Relaxed structures: monolayer Sb2Te3 on VN(100)

The learned potential PET-MAD placed the sheet on the contact. DFT then relaxed the sheet and the contact's outer planes.

The sheet on a slab of the contact (N45Sb10Te15V45), relaxed in r2SCAN+rVV10:
115
Lattice="4.2633 0 0 -2.1317 18.4607 0 0 0 32.6661" pbc="T T F"
N 2.132 0 7.006
N 0 2.051 7.006
N 2.132 4.102 7.006
N 0 6.154 7.006
N 2.132 8.205 7.006
N 0 10.256 7.006
N 2.132 12.307 7.006
N 0 14.358 7.006
N 2.132 16.41 7.006
V 0 0 7.248
V 2.132 2.051 7.248
V 0 4.102 7.248
V 2.132 6.154 7.248
V 0 8.205 7.248
V 2.132 10.256 7.248
V 0 12.307 7.248
V 2.132 14.358 7.248
V 0 16.41 7.248
N 0 0 9.126
V 2.132 0 9.1
V 0 2.051 9.1
N 2.132 2.051 9.126
N 0 4.102 9.126
V 2.132 4.102 9.1
V 0 6.154 9.1
N 2.132 6.154 9.126
N 0 8.205 9.126
V 2.132 8.205 9.1
V 0 10.256 9.1
N 2.132 10.256 9.126
N 0 12.307 9.126
V 2.132 12.307 9.1
V 0 14.358 9.1
N 2.132 14.358 9.126
N 0 16.41 9.126
V 2.132 16.41 9.1
V 0 0 11.148
N 2.132 0 11.13
N 0 2.051 11.13
V 2.132 2.051 11.148
V 0 4.102 11.148
N 2.132 4.102 11.13
N 0 6.154 11.13
V 2.132 6.154 11.148
V 0 8.205 11.148
N 2.132 8.205 11.13
N 0 10.256 11.13
V 2.132 10.256 11.148
V 0 12.307 11.148
N 2.132 12.307 11.13
N 0 14.358 11.13
V 2.132 14.358 11.148
V 0 16.41 11.148
N 2.132 16.41 11.13
N 0 0 13.153
V 2.132 0 13.163
V 0 2.051 13.163
N 2.132 2.051 13.153
N 0 4.102 13.153
V 2.132 4.102 13.163
V 0 6.154 13.163
N 2.132 6.154 13.153
N 0 8.205 13.153
V 2.132 8.205 13.163
V 0 10.256 13.163
N 2.132 10.256 13.153
N 0 12.307 13.153
V 2.132 12.307 13.163
V 0 14.358 13.163
N 2.132 14.358 13.153
N 0 16.41 13.153
V 2.132 16.41 13.163
V 0.119 0.091 15.035
V 0.117 4.011 15.029
V 1.99 6.216 15.024
V 0.167 8.188 15.009
V 2.309 14.365 15.008
V -0.133 16.353 15.024
V 1.953 2.037 15.053
V 2.012 10.11 15.071
V -0.116 12.447 15.056
N 2.102 4.125 15.231
N 0.006 6.125 15.196
N 0.021 10.255 15.212
N 2.153 12.308 15.215
N 2.146 16.425 15.196
N -0.019 18.434 15.237
N -0.063 2.053 15.263
N 2.188 8.156 15.258
N 0.062 14.408 15.252
Te 2.119 2.141 18.211
Te 2.115 9.595 18.188
Te -0.009 13.187 18.221
Te -0.002 5.833 18.288
Te 2.128 16.977 18.276
Sb 0.006 3.383 19.932
Sb -0.005 10.785 19.896
Sb 2.12 7.041 20.028
Sb 2.132 14.453 19.976
Sb -0.014 18.16 19.995
Te 2.123 4.621 21.906
Te 2.12 11.997 21.924
Te -0.007 15.686 21.912
Te -0.004 0.933 21.985
Te -0.004 8.308 21.967
Sb 0 5.863 23.938
Sb 2.124 9.543 23.933
Sb -0.006 13.213 23.931
Sb 2.127 16.929 23.924
Sb 2.124 2.145 23.968
Te -0.003 3.392 25.647
Te 2.126 7.08 25.63
Te -0.004 10.777 25.63
Te 2.122 14.452 25.618
Te -0.006 18.147 25.626

The sheet on a slab of the contact (N54Sb10Te15V54), relaxed in r2SCAN+rVV10:
133
Lattice="4.2633 0 0 -2.1317 18.4607 0 0 0 34.7683" pbc="T T F"
N 0 0 7.027
N 2.132 2.051 7.027
N 0 4.102 7.027
N 2.132 6.154 7.027
N 0 8.205 7.027
N 2.132 10.256 7.027
N 0 12.307 7.027
N 2.132 14.358 7.027
N 0 16.41 7.027
V 2.132 0 7.265
V 0 2.051 7.265
V 2.132 4.102 7.265
V 0 6.154 7.265
V 2.132 8.205 7.265
V 0 10.256 7.265
V 2.132 12.307 7.265
V 0 14.358 7.265
V 2.132 16.41 7.265
V 0 0 9.099
V 2.132 2.051 9.099
V 0 4.102 9.099
V 2.132 6.154 9.099
V 0 8.205 9.099
V 2.132 10.256 9.099
V 0 12.307 9.099
V 2.132 14.358 9.099
V 0 16.41 9.099
N 2.132 0 9.167
N 0 2.051 9.167
N 2.132 4.102 9.167
N 0 6.154 9.167
N 2.132 8.205 9.167
N 0 10.256 9.167
N 2.132 12.307 9.167
N 0 14.358 9.167
N 2.132 16.41 9.167
N 0 0 11.175
N 2.132 2.051 11.175
N 0 4.102 11.175
N 2.132 6.154 11.175
N 0 8.205 11.175
N 2.132 10.256 11.175
N 0 12.307 11.175
N 2.132 14.358 11.175
N 0 16.41 11.175
V 2.132 0 11.269
V 0 2.051 11.269
V 2.132 4.102 11.269
V 0 6.154 11.269
V 2.132 8.205 11.269
V 0 10.256 11.269
V 2.132 12.307 11.269
V 0 14.358 11.269
V 2.132 16.41 11.269
V 0 0 13.175
V 2.132 2.051 13.175
V 0 4.102 13.175
V 2.132 6.154 13.175
V 0 8.205 13.175
V 2.132 10.256 13.175
V 0 12.307 13.175
V 2.132 14.358 13.175
V 0 16.41 13.175
N 2.132 0 13.25
N 0 2.051 13.25
N 2.132 4.102 13.25
N 0 6.154 13.25
N 2.132 8.205 13.25
N 0 10.256 13.25
N 2.132 12.307 13.25
N 0 14.358 13.25
N 2.132 16.41 13.25
N 0 0 15.267
V 2.132 0 15.325
V 0 2.051 15.325
N 2.132 2.051 15.267
N 0 4.102 15.267
V 2.132 4.102 15.325
V 0 6.154 15.325
N 2.132 6.154 15.267
N 0 8.205 15.267
V 2.132 8.205 15.325
V 0 10.256 15.325
N 2.132 10.256 15.267
N 0 12.307 15.267
V 2.132 12.307 15.325
V 0 14.358 15.325
N 2.132 14.358 15.267
N 0 16.41 15.267
V 2.132 16.41 15.325
V 1.928 6.168 17.148
V 1.933 18.451 17.149
V 2.236 1.883 17.21
V 0.096 4.268 17.204
V 0.098 8.127 17.172
V 2.018 10.368 17.171
V 0.193 12.307 17.197
V 2.019 14.248 17.172
V 0.104 16.484 17.169
N 0 2.055 17.323
N 2.126 4.104 17.323
N 2.091 8.235 17.324
N 2.094 16.381 17.324
N -0.101 6.204 17.398
N 0.017 10.229 17.353
N 2.225 12.308 17.396
N 0.017 14.387 17.355
N -0.097 18.406 17.396
Te 2.583 1.276 20.283
Te 0.454 4.857 20.288
Te 2.689 8.625 20.339
Te 0.445 12.285 20.295
Te -1.614 15.965 20.344
Sb 0.452 2.459 21.999
Sb 2.652 6.14 22.027
Sb 2.632 13.528 22.006
Sb 0.477 9.821 22.077
Sb 0.482 17.174 22.09
Te 2.594 3.674 24.013
Te 0.479 7.356 23.975
Te 2.646 11.066 24.045
Te 0.472 14.76 23.981
Te -1.637 18.443 24.033
Sb 2.612 1.223 25.997
Sb 0.468 4.885 26.015
Sb 2.626 8.6 25.993
Sb 0.485 12.282 26.033
Sb -1.637 15.999 26.015
Te 0.489 2.45 27.702
Te 2.596 6.134 27.695
Te 0.49 9.821 27.69
Te 2.632 13.524 27.713
Te 0.482 17.214 27.703
